Relaxed structures: amorphous SiO2/HfO2 with an oxide layer of 75% Dy and 25% P

Each slab has the added oxide between SiO2 below and HfO2 above. Learned potentials melted, quenched and relaxed it. DFT then relaxed only its middle, for up to 12 steps.

A slab (Dy6Hf24O110P2Si24), relaxed in r2SCAN:
166
Lattice="10.5 0 0 0 10.5 0 0 0 29" pbc="T T F"
O 9.397 2.346 5.05
O 0.727 4.237 5.083
O 8.346 4.826 5.057
O 1.41 1.772 5.52
Si 9.644 3.925 5.452
O 10.32 10.194 5.541
O 3.377 3.662 5.727
O 6.551 6.678 5.663
Si 10.37 1.303 5.836
Si 1.814 3.294 5.93
O 2.364 9.515 6.045
Si 7.235 5.285 6.173
O 6.019 4.172 6.318
O 4.699 8.564 6.269
Si 0.819 9.331 6.496
O 4.219 6.012 6.588
Si 4.443 4.417 6.711
Si 5.361 7.169 6.655
O 0.429 7.787 6.824
O 9.6 4.135 7.039
Si 3.451 9.07 7.173
O 9.992 1.498 7.417
O 1.483 3.366 7.528
O 7.773 5.666 7.683
O 2.749 7.837 8.011
O 0.869 9.965 7.996
O 4.112 3.984 8.236
Si 0.24 4.218 8.157
Si 1.226 7.245 8.172
O 5.928 7.349 8.183
O 4.053 10.207 8.176
O 0.948 5.666 8.269
Si 10.428 0.563 8.671
Si 7.15 6.543 8.877
O 6.465 0.027 9.341
O 9.086 10.461 9.39
O 10.043 3.815 9.502
O 0.637 7.928 9.493
O 8.272 7.514 9.559
Si 4.883 10.184 9.566
Si 3.916 3.852 9.826
O 0.884 1.184 9.869
O 6.649 5.553 10.067
O 2.531 3.139 10.334
Si 7.746 0.415 10.363
O 5.238 3.092 10.414
O 4.564 8.802 10.382
O 4.224 0.823 10.549
O 8.348 2.009 10.468
O 3.817 5.317 10.522
Si 9.322 3.229 10.815
Si 0.966 7.865 11.05
Si 1.456 2.134 11.065
Si 8.507 8.003 11.089
O 1.548 6.393 11.35
Si 5.261 1.77 11.369
O 7.89 9.479 11.377
O 8.597 4.489 11.534
O 2.094 8.936 11.536
Si 7.262 5.397 11.559
O 6.604 0.934 11.679
O 0.099 2.805 11.717
O 9.999 8.004 11.713
Si 3.027 5.926 11.784
Si 3.717 8.769 11.797
O 7.595 6.958 12.008
O 3.902 7.197 12.364
O 2.161 1.682 12.481
O 6.261 4.697 12.602
O 4.4 9.741 12.828
O 4.889 2.423 12.857
O 2.795 4.98 13.055
Dy 6.441 9.285 13.387
Si 5.91 3.556 13.708
Hf 2.967 3.088 13.784
O 0.067 9.403 14.321
O 7.14 2.855 14.436
O 1.781 7.339 14.422
O 0.971 3.227 14.602
O 4.699 4.063 14.614
O 8.021 7.86 14.612
O 7.522 10.407 14.82
Dy 0.896 1.005 14.881
Dy 4.148 6.35 14.971
O 5.255 8.471 15.047
P 0.97 8.424 15.122
Dy 0.514 5.352 15.172
O 6.363 5.963 15.163
O 8.818 5.548 15.304
O 2.973 1.921 15.366
P 7.71 6.567 15.46
O 2.653 4.927 15.821
O 1.884 9.412 15.902
Hf 7.423 1.585 15.96
O 10.465 7.675 16.016
O 9.466 0.745 16.106
Hf 8.803 9.211 16.073
O 5.648 1.612 16.72
Hf 2.196 3.229 16.772
O 7.685 7.241 16.889
Hf 5.187 8.863 16.948
O 1.216 1.357 17.112
O 4.08 7.228 17.057
O 0.51 4.36 17.188
O 7.259 9.896 17.329
O 8.224 2.239 17.736
O 3.952 10.29 17.729
O 10.144 9.516 17.897
Hf 2.019 9.965 17.986
Hf 9.989 1.155 18.215
O 3.312 3.042 18.32
Hf 4.823 1.811 18.477
O 9.951 6.615 18.629
O 5.803 8.266 18.849
O 1.93 8.241 18.972
O 6.135 3.12 19.084
Hf 0.102 4.771 19.092
Dy 7.252 6.541 19.121
Dy 3.588 6.642 19.186
O 10.084 2.848 19.26
Hf 7.09 9.748 19.363
Hf 10.438 8.203 19.543
O 1.251 0.336 19.551
Hf 7.905 2.837 19.729
O 5.524 0.429 19.83
O 8.587 0.668 19.785
O 8.588 4.831 19.826
O 1.806 5.466 19.825
O 5.389 5.73 19.849
O 8.443 8.374 19.806
O 3.548 1.746 21.465
O 7.048 1.748 21.466
O 0.042 1.75 21.468
O 0.04 7.002 21.48
O 3.547 6.998 21.478
O 7.048 7 21.479
O 0.05 4.475 21.673
O 3.55 4.473 21.669
O 7.051 4.473 21.671
O 0.049 9.722 21.666
O 3.549 9.719 21.663
O 7.05 9.72 21.666
Hf 1.799 0.336 21.949
Hf 5.301 0.334 21.949
Hf 8.799 0.338 21.951
Hf 1.799 5.588 21.963
Hf 5.301 5.586 21.962
Hf 8.799 5.591 21.966
Hf 0.05 2.999 23.055
Hf 3.55 2.997 23.052
Hf 7.051 2.997 23.054
Hf 0.048 8.255 23.061
Hf 3.549 8.253 23.058
Hf 7.049 8.252 23.061
O 1.798 1.705 23.42
O 5.299 1.704 23.421
O 8.798 1.705 23.426
O 1.796 6.958 23.433
O 5.298 6.957 23.434
O 8.796 6.959 23.441
O 1.803 4.145 23.486
O 5.3 4.144 23.485
O 8.801 4.146 23.487
O 1.8 9.4 23.48
O 5.298 9.4 23.481
O 8.8 9.402 23.483

A slab (Dy6Hf24O110P2Si24), relaxed in r2SCAN:
166
Lattice="10.5 0 0 0 10.5 0 0 0 30" pbc="T T F"
O 6.332 1.3 5.439
O 9.19 0.723 5.46
O 3.861 0.31 5.603
O 1.359 10.039 5.686
O 3.289 8.157 5.866
O 3.444 5.372 6.019
Si 7.74 1.018 6.214
Si 2.856 9.693 6.249
Si 10.483 0.13 6.331
Si 4.929 1.329 6.293
O 4.402 2.863 6.373
Si 3.821 6.833 6.645
O 5.456 6.79 6.662
O 7.414 4.981 6.932
O 1.947 3.514 7.018
Si 3.469 4.04 6.968
O 8.003 7.577 7.028
O 7.447 10.14 6.995
O 0.426 1.409 7.201
O 7.867 2.301 7.2
O 9.841 3.925 7.166
O 9.927 9.384 7.204
Si 6.879 6.454 7.357
Si 0.567 2.962 7.592
Si 8.284 3.799 7.628
Si 8.409 9.022 7.633
O 5.157 0.792 7.827
O 3.045 9.826 7.879
O 3.082 6.84 8.124
O 3.98 4.497 8.473
O 5.314 8.679 8.647
Si 4.472 10.071 8.652
O 6.716 6.516 8.976
O 0.556 2.949 9.211
O 8.104 3.951 9.22
O 8.279 9.181 9.225
Si 3.454 5.812 9.294
Si 5.744 7.559 9.748
O 2.983 2.033 9.907
O 2.1 5.471 10.097
O 4.503 6.65 10.244
O 4.175 10.278 10.258
Si 1.433 2.256 10.361
O 8.316 1.769 10.591
Si 7.697 3.275 10.629
O 6.091 3.295 10.775
Si 8.216 8.666 10.757
O 6.532 8.395 10.949
O 1.452 0.781 11.123
Si 3.154 0.796 11.107
O 8.992 7.372 11.209
O 3.746 4.204 11.519
Si 2.205 4.63 11.477
O 1.243 3.354 11.555
O 8.632 9.897 11.732
Si 4.938 3.201 11.925
Si 8.409 0.974 12.018
O 4.303 1.665 12.013
O 8.35 3.97 12.023
O 3.287 10.089 12.559
Dy 5.543 10.092 12.574
O 6.998 1.134 12.746
O 1.741 5.608 12.655
O 9.543 1.782 12.892
Dy 8.783 6.205 12.968
O 4.183 6.464 13.074
O 6.682 6.128 13.275
Si 9.065 3.266 13.426
O 5.465 3.599 13.352
O 1.954 7.957 13.364
Si 2.639 6.527 13.584
O 5.64 8.32 13.731
Si 2.434 9.444 13.791
O 9.988 4.518 13.877
P 5.495 6.834 13.879
O 1.066 10.287 14.057
O 8.108 2.944 14.708
O 5.476 0.383 14.803
O 9.321 7.087 14.927
Dy 5.888 2.65 15.123
O 2.503 5.978 15.088
O 3.237 9.259 15.174
O 5.209 6.414 15.313
O 7.413 9.328 15.402
Si 0.635 0.429 15.454
O 0.613 2.07 15.477
O 3.675 3.134 15.663
Dy 0.331 5.681 15.828
P 6.371 10.283 15.924
O 9.734 10.414 16.063
Hf 4.013 5.09 16.33
Hf 9.045 8.434 16.376
O 1.722 0.248 16.646
O 7.029 1.041 16.551
Dy 9.007 2.155 16.553
Hf 2.223 2.398 16.832
O 5.877 4.252 16.756
O 9.598 4.28 16.833
O 5.473 9.597 16.962
Hf 3.486 9.809 17.115
O 2.084 4.438 17.175
O 0.221 7.599 17.198
O 3.674 1.231 17.776
O 7.949 8.068 17.936
O 3.918 6.107 18.046
O 0.572 2.495 18.254
O 7.864 2.901 18.407
Hf 6.257 4.366 18.746
O 3.075 8.656 18.664
O 4.241 3.594 18.778
Hf 9.604 4.278 18.812
O 0.599 5.522 19.098
Hf 2.563 4.851 19.166
O 8.122 5.504 19.152
Dy 0.805 7.662 19.365
O 9.348 0.609 19.693
O 5.833 0.8 19.718
O 5.854 6.089 19.699
Hf 4.364 7.402 19.733
Hf 4.087 1.778 19.824
Hf 7.652 7.424 19.786
O 2.375 0.649 20.04
Hf 0.594 1.548 20.029
Hf 7.604 1.613 20.001
O 2.631 6.531 20.257
O 9.441 8.209 20.347
O 6.176 3.24 20.418
O 2.345 3.262 20.401
O 5.984 8.516 20.362
O 9.571 3.116 20.454
O 0.736 2.038 22.029
O 4.233 2.039 22.031
O 7.735 2.038 22.03
O 0.737 7.289 22.034
O 4.234 7.288 22.035
O 7.732 7.29 22.034
O 0.734 4.56 22.222
O 4.234 4.56 22.227
O 7.735 4.56 22.225
O 0.734 9.809 22.225
O 4.237 9.812 22.224
O 7.733 9.81 22.228
Hf 2.483 3.442 22.515
Hf 5.984 3.443 22.515
Hf 9.484 3.442 22.515
Hf 2.485 8.692 22.518
Hf 5.983 8.691 22.521
Hf 9.484 8.692 22.519
Hf 0.735 0.777 23.611
Hf 4.236 0.777 23.612
Hf 7.735 0.775 23.613
Hf 0.735 6.026 23.613
Hf 4.234 6.026 23.616
Hf 7.734 6.026 23.614
O 2.483 2.066 23.987
O 5.985 2.06 23.982
O 9.484 2.062 23.983
O 2.481 4.875 24.041
O 5.985 4.871 24.044
O 9.485 4.873 24.042
O 2.484 7.316 23.99
O 5.981 7.311 23.99
O 9.484 7.313 23.988
O 2.486 10.126 24.041
O 5.983 10.12 24.049
O 9.485 10.122 24.045

A slab (Dy6Hf24O110P2Si24), relaxed in r2SCAN:
166
Lattice="10.5 0 0 0 10.5 0 0 0 29" pbc="T T F"
O 3.067 4.83 5.014
O 5.625 4.54 5.134
O 4.667 7.1 5.082
O 2.52 8.545 5.209
O 5.421 1.825 5.394
O 1.335 2.779 5.423
Si 4.436 5.567 5.528
O 0.04 7.7 5.544
O 4.965 9.688 5.527
O 0.708 10.421 5.466
O 9.241 5.176 5.654
Si 4.02 8.399 5.818
O 3.071 0.876 5.915
O 7.597 3.036 5.893
Si 1.106 8.886 5.926
Si 1.522 1.25 6.029
Si 5.995 3.208 5.999
Si 2.011 4.146 6.056
Si 4.64 0.647 6.16
Si 10.241 6.297 6.322
O 1.077 5.396 6.51
Si 8.636 4.002 6.624
O 4.352 5.691 7.149
O 9.753 3.099 7.365
O 2.792 3.655 7.409
O 3.855 8.33 7.448
O 5.402 3.393 7.523
O 1.115 1.322 7.574
O 1.316 8.785 7.553
O 5.012 0.699 7.744
O 9.558 6.74 7.741
O 7.817 4.798 7.78
Si 4.153 4.334 8.008
Si 10.461 2.067 8.382
Si 2.661 8.774 8.47
Si 8.626 5.834 8.71
O 2.828 10.321 8.916
Si 4.249 0.519 9.142
O 9.454 1.017 9.099
O 0.612 2.935 9.59
O 4.049 4.458 9.605
O 7.736 6.851 9.586
O 9.511 5.017 9.82
O 4.028 1.883 9.931
O 2.685 7.95 9.864
O 5.098 9.952 9.992
O 7.314 0.624 10.497
Si 8.818 1.131 10.586
Si 4.486 3.262 10.636
Si 10.153 3.761 10.582
O 8.907 2.725 11.025
O 6.02 3.345 10.97
Si 6.27 10.044 11.06
Si 7.785 7.314 11.158
O 6.773 8.564 11.329
Si 2.386 8.325 11.432
O 1.046 9.245 11.434
O 9.239 7.994 11.51
O 9.523 0.225 11.73
O 0.454 4.126 11.912
O 3.597 3.296 12.047
O 7.421 6.113 12.115
Si 10.086 9.225 12.092
O 3.452 9.348 12.204
O 2.246 7.032 12.321
O 5.738 0.141 12.485
Dy 7.189 4.091 12.576
Si 4.374 10.19 13.202
Si 3.999 2.713 13.49
Si 0.05 3.911 13.475
O 3.631 1.096 13.671
O 8.985 3.912 13.676
O 10.19 9.191 13.727
O 5.553 3.111 13.853
O 0.659 2.522 14.138
O 4.901 6.763 14.214
Dy 2.568 6.455 14.313
O 0.837 5.037 14.354
O 4.731 9.273 14.531
O 7.04 8.253 14.633
O 3.353 3.591 14.749
Dy 0.83 0.497 14.778
P 5.569 7.955 14.895
Dy 9.045 8.621 15.519
O 7.072 4.546 15.599
O 1.878 8.029 15.683
Hf 5.146 3.798 15.828
O 9.568 0.186 15.953
Dy 1.372 3.72 16.068
O 8.982 6.193 16.117
O 1.985 1.514 16.335
P 8.356 4.821 16.388
O 5.391 7.733 16.405
O 5.242 2.048 16.491
O 9.322 3.65 16.531
O 2.546 5.524 16.452
Hf 1.878 7.133 17.413
O 4.865 4.795 17.617
O 10.366 8.259 17.598
Dy 8.991 1.321 17.834
O 7.779 5.118 17.891
O 7.243 10.404 17.863
O 7.485 7.738 18.031
O 3.894 10.303 18.041
O 0.425 5.664 18.075
Hf 5.665 6.731 18.135
Hf 5.597 1.052 18.208
O 0.49 0.509 18.302
Hf 2.355 1.246 18.253
O 3.761 7.277 18.328
O 1.781 3.222 18.432
Hf 9.219 6.814 18.424
O 6.988 2.462 18.644
O 4.108 2.319 19.095
O 9.467 3.003 19.344
Hf 3.958 4.236 19.421
O 1.852 8.181 19.359
Hf 0.509 4.311 19.545
Hf 0.299 9.441 19.534
Hf 7.699 3.951 19.628
Hf 3.756 8.992 19.583
Hf 7.398 9.242 19.562
O 5.645 8.061 19.709
O 5.77 5.173 19.946
O 9.2 8.127 19.921
O 9.018 0.146 19.956
O 2.244 0.089 20.075
O 5.743 0.097 20.055
O 2.311 5.219 20.071
O 9.202 5.443 20.056
O 0.461 4.164 21.682
O 3.959 4.162 21.683
O 7.458 4.163 21.681
O 0.46 9.414 21.68
O 3.959 9.412 21.681
O 7.46 9.413 21.679
O 0.462 1.441 21.875
O 3.961 1.44 21.876
O 7.46 1.44 21.874
O 0.461 6.691 21.875
O 3.96 6.689 21.878
O 7.461 6.689 21.874
Hf 2.21 0.327 22.165
Hf 5.71 0.327 22.164
Hf 9.211 0.328 22.163
Hf 2.21 5.576 22.167
Hf 5.71 5.576 22.166
Hf 9.211 5.577 22.166
Hf 0.461 2.912 23.265
Hf 3.961 2.912 23.266
Hf 7.461 2.912 23.265
Hf 0.461 8.164 23.265
Hf 3.962 8.162 23.266
Hf 7.461 8.163 23.262
O 2.208 4.207 23.642
O 5.71 4.208 23.641
O 9.21 4.206 23.638
O 2.208 9.457 23.639
O 5.711 9.458 23.638
O 9.209 9.457 23.636
O 2.212 1.765 23.689
O 5.711 1.767 23.689
O 9.21 1.765 23.688
O 2.211 7.016 23.691
O 5.712 7.018 23.689
O 9.211 7.016 23.69

A slab (Dy6Hf24O110P2Si24), relaxed in r2SCAN:
166
Lattice="10.5 0 0 0 10.5 0 0 0 30" pbc="T T F"
O 4.816 9.271 5.478
O 5.303 1.534 5.605
O 2.946 6.941 5.702
O 7.318 10.379 5.69
O 1.127 8.597 5.793
O 5.71 4.229 5.906
Si 5.718 0.02 6.052
O 1.994 0.681 6.122
O 5.503 6.865 6.186
Si 4.252 7.87 6.194
O 0.053 6.23 6.269
O 7.854 5.862 6.404
Si 1.434 7.113 6.387
O 9.991 10.393 6.396
Si 5.011 2.874 6.487
O 3.381 3.003 6.453
O 0.699 2.908 6.562
Si 1.025 9.971 6.621
Si 8.499 0.38 6.702
O 8.59 2.023 6.679
Si 6.28 5.552 6.693
Si 2.096 2.129 6.878
Si 9.253 5.872 7.237
Si 9.8 2.844 7.409
O 5.594 0.103 7.675
O 3.852 8.416 7.661
O 9.397 4.352 7.775
O 5.571 2.79 8.031
O 1.685 7.072 8.007
O 8.112 10.235 8.145
O 1.512 9.627 8.151
O 6.005 5.307 8.294
O 2.183 1.842 8.482
O 9.069 6.907 8.5
Si 2.499 8.381 8.543
O 10.091 1.973 8.746
Si 6.66 10.375 8.857
Si 5.738 3.947 9.17
O 6.044 8.939 9.429
Si 1.006 2.039 9.557
O 3.176 8.602 9.979
O 4.435 4.211 10.09
Si 9.236 6.765 10.124
O 6.717 0.784 10.179
O 1.257 3.499 10.151
O 6.972 3.727 10.243
O 10.395 5.675 10.194
Si 4.795 8.409 10.35
O 4.929 6.778 10.382
O 2.425 5.822 10.537
O 0.936 0.997 10.778
Si 1.133 4.933 10.828
O 7.942 6.085 10.839
Si 3.978 5.579 10.86
O 9.605 8.037 11.054
O 8.862 1.248 11.444
Si 7.583 4.648 11.444
Si 7.427 0.521 11.621
O 4.939 9.09 11.768
Si 10.36 0.96 11.984
O 7.775 9.476 12.143
O 8.793 3.894 12.26
O 0.838 4.68 12.399
O 4.038 5.43 12.457
Si 9.269 8.781 12.499
O 6.525 4.784 12.675
O 10.36 10.006 12.652
O 6.496 1.014 12.82
O 0.156 2.176 13.039
Si 10.215 3.741 13.056
Si 5.267 5.57 13.507
Dy 5.738 9.146 13.602
O 5.661 7.04 13.92
O 9.206 8.052 13.899
Dy 6.486 2.793 14.052
O 3.771 9.989 14.266
O 10.046 4.184 14.61
O 4.996 4.445 14.636
O 4.704 1.731 14.972
O 1.9 5.107 14.958
P 3.759 0.499 15.38
O 2.429 1.265 15.637
P 0.57 4.867 15.645
O 7.495 2.223 15.705
Dy 3.258 3.474 15.68
Dy 9.812 8.234 16.14
O 10.385 6.068 16.207
O 4.442 10.432 16.631
O 0.877 3.74 16.691
O 8.144 9.292 16.902
O 0.851 9.569 16.916
Dy 6.05 1.516 17.054
Dy 0.561 1.268 17.16
O 4.567 3.223 17.262
O 2.006 2.203 18.468
O 9.854 7.952 18.595
O 9.764 2.655 18.696
O 2.906 7.862 18.718
O 6.283 0.075 18.767
O 9.953 0.082 18.804
O 6.566 2.702 18.83
O 6.269 8.048 18.787
O 2.865 4.926 18.871
O 6.455 5.216 18.882
O 9.822 5.165 18.914
Hf 8.061 9.182 18.878
O 2.848 10.352 18.929
Hf 1.147 9.116 18.98
Hf 1.011 3.923 19.136
Hf 4.771 4.025 19.071
Hf 4.543 9.136 19.185
Hf 8.159 3.955 19.312
O 4.457 2.435 20.246
Hf 2.693 1.31 20.294
Hf 2.843 6.52 20.299
Hf 9.856 6.649 20.309
Hf 6.36 6.672 20.343
Hf 6.365 1.31 20.39
Hf 9.827 1.342 20.389
O 1.099 7.715 20.495
O 8.127 7.748 20.454
O 4.559 7.744 20.633
O 8.133 2.54 20.739
O 1.026 2.572 20.69
O 8.066 10.49 20.693
O 1.112 5.229 20.778
O 4.623 5.247 20.784
O 8.101 5.253 20.849
O 1.058 10.454 20.766
O 4.654 10.452 20.798
O 2.843 1.127 22.459
O 6.338 1.124 22.46
O 9.843 1.123 22.465
O 2.845 6.377 22.466
O 6.34 6.374 22.469
O 9.84 6.373 22.469
O 6.339 3.849 22.66
O 9.843 3.846 22.66
O 2.837 3.85 22.661
O 2.839 9.102 22.664
O 6.341 9.096 22.659
O 9.84 9.098 22.656
Hf 1.089 10.213 22.945
Hf 4.591 10.211 22.947
Hf 8.09 10.212 22.946
Hf 1.09 4.962 22.953
Hf 4.589 4.964 22.954
Hf 8.092 4.963 22.951
Hf 2.839 2.374 24.046
Hf 6.338 2.376 24.044
Hf 9.84 2.377 24.047
Hf 9.84 7.629 24.048
Hf 2.84 7.627 24.05
Hf 6.341 7.625 24.051
O 1.098 1.081 24.419
O 4.592 1.081 24.418
O 8.083 1.084 24.416
O 1.096 6.334 24.422
O 4.59 6.331 24.428
O 8.092 6.333 24.424
O 1.088 3.521 24.479
O 4.586 3.521 24.474
O 8.092 3.523 24.471
O 1.086 8.774 24.473
O 4.591 8.771 24.472
O 8.091 8.775 24.472

A slab (Dy6Hf24O110P2Si24), relaxed in r2SCAN:
166
Lattice="10.5 0 0 0 10.5 0 0 0 30" pbc="T T F"
O 3.835 1.949 5.485
O 5.42 7.312 5.484
O 7.179 9.641 5.645
O 4.566 9.791 5.567
O 4.214 4.76 5.732
O 2.009 0.063 5.919
O 2.869 7.014 6.023
O 0.617 8.298 5.976
O 9.753 10.49 5.977
Si 3.579 0.453 6.128
O 0.619 5.64 6.111
Si 5.799 8.831 6.05
Si 4.319 6.324 6.227
O 7.817 1.751 6.334
Si 3.627 3.347 6.331
Si 8.202 0.136 6.457
O 2.006 3.444 6.509
Si 0.658 9.84 6.473
O 9.778 3.491 6.619
Si 1.352 7.005 6.571
Si 0.667 4.243 6.941
Si 8.435 2.931 7.319
O 5.976 8.555 7.643
O 3.978 0.544 7.706
O 4.425 3.103 7.727
O 7.401 4.099 7.842
O 4.625 6.351 7.83
O 0.725 9.852 8.082
O 8.092 10.269 8.052
O 1.272 7.04 8.205
O 0.771 4.534 8.54
Si 4.677 1.736 8.565
O 8.822 2.155 8.686
Si 5.634 7.336 8.656
O 6.238 1.427 8.889
Si 7.788 0.97 9.1
O 6.863 6.361 9.106
Si 7.175 4.794 9.27
Si 1.305 5.85 9.342
Si 0.755 9.401 9.62
O 2.812 6.053 9.94
O 4.715 7.865 9.925
O 3.91 1.837 9.979
O 2.15 8.657 9.964
O 5.966 4.066 10.065
O 9.919 8.545 10.068
O 8.478 4.701 10.237
O 0.836 0.287 10.457
Si 3.221 7.548 10.456
O 8.23 0.756 10.626
O 7.167 8.766 10.584
O 0.435 5.96 10.687
Si 8.631 8.329 11.056
Si 3.992 1.634 11.581
Si 5.657 4.249 11.646
O 8.383 6.855 11.746
Si 8.464 5.224 11.777
O 4.671 0.268 12.042
Si 1.172 0.694 11.987
O 4.89 5.565 11.999
Si 8.799 0.549 12.127
O 2.426 1.714 12.098
O 3.053 7.727 12.096
O 4.992 2.836 12.177
Si 0.625 5.798 12.321
O 8.871 9.406 12.328
O 7.174 4.352 12.431
Dy 6.26 9.488 12.423
O 10.211 1.256 12.505
O 9.769 4.928 12.678
O 1.498 9.851 12.828
O 1.946 5.146 12.873
O 0.553 7.363 12.863
O 7.544 0.962 13.047
Si 1.844 8.324 13.121
Dy 3.693 6.049 13.694
O 5.181 7.99 13.827
Dy 6.786 2.599 14.286
O 4.998 4.023 14.576
O 2.503 8.068 14.571
O 6.854 9.356 14.902
O 8.03 3.998 15.246
P 5.625 8.484 15.21
O 2.499 0.442 15.568
O 3.335 5.378 15.795
P 4.278 4.212 15.934
O 7.861 1.446 15.997
O 0.158 2.28 16.018
O 5.914 7.253 16.102
O 4.637 9.264 16.062
O 3.613 2.909 16.355
Dy 7.544 5.769 16.377
O 8.601 7.638 16.376
O 0.577 8.736 16.436
Hf 2.49 9.207 16.387
Dy 8.397 9.85 16.517
Hf 8.947 2.959 16.734
Hf 1.867 1.847 16.785
O 5.461 4.552 16.898
O 9.572 5.139 17.23
Hf 10.179 7.383 17.525
O 1.651 0.211 18.028
O 1.403 6.228 18.067
O 3.304 8.261 18.179
O 6.934 9.698 18.151
O 7.373 3.28 18.348
Dy 5.502 7.937 18.276
O 1.783 3.243 18.394
O 7.005 6.208 18.488
O 9.83 2.793 18.589
O 9.569 9.25 18.593
Hf 5.668 4.419 18.949
Hf 0.212 4.639 18.908
O 4.432 6.088 19.274
O 4.439 2.987 19.382
O 9.801 6.721 19.397
Hf 2.579 6.875 19.483
Hf 0.659 10.19 19.708
Hf 7.848 9.998 19.905
Hf 8.392 2.711 20.047
O 9.416 0.798 20.07
Hf 2.68 2.963 20.119
Hf 8.107 6.264 20.207
O 9.295 4.522 20.36
O 1.788 4.817 20.425
O 1.529 8.412 20.355
O 1.717 1.246 20.52
O 6.963 1.207 20.469
O 7.13 8.138 20.45
O 6.834 4.615 20.571
O 5.281 9.95 22.149
O 0.033 2.947 22.157
O 5.279 2.963 22.156
O 0.037 6.45 22.159
O 5.282 6.453 22.156
O 0.03 9.956 22.152
O 7.812 6.451 22.345
O 2.558 9.955 22.344
O 2.558 2.957 22.355
O 7.807 2.956 22.351
O 2.56 6.454 22.352
O 7.804 9.952 22.355
Hf 1.442 1.204 22.638
Hf 6.695 1.205 22.637
Hf 1.445 4.705 22.643
Hf 6.691 4.705 22.641
Hf 1.445 8.205 22.636
Hf 6.694 8.2 22.637
Hf 4.029 2.956 23.742
Hf 9.279 2.952 23.739
Hf 4.03 6.455 23.741
Hf 9.278 6.451 23.739
Hf 4.028 9.954 23.732
Hf 9.281 9.951 23.737
O 0.072 1.2 24.111
O 5.321 1.206 24.104
O 0.071 4.7 24.113
O 5.322 4.708 24.116
O 0.072 8.207 24.105
O 5.322 8.205 24.108
O 2.881 1.203 24.163
O 8.132 1.205 24.165
O 2.881 4.708 24.173
O 8.13 4.705 24.167
O 2.881 8.208 24.163
O 8.132 8.198 24.165
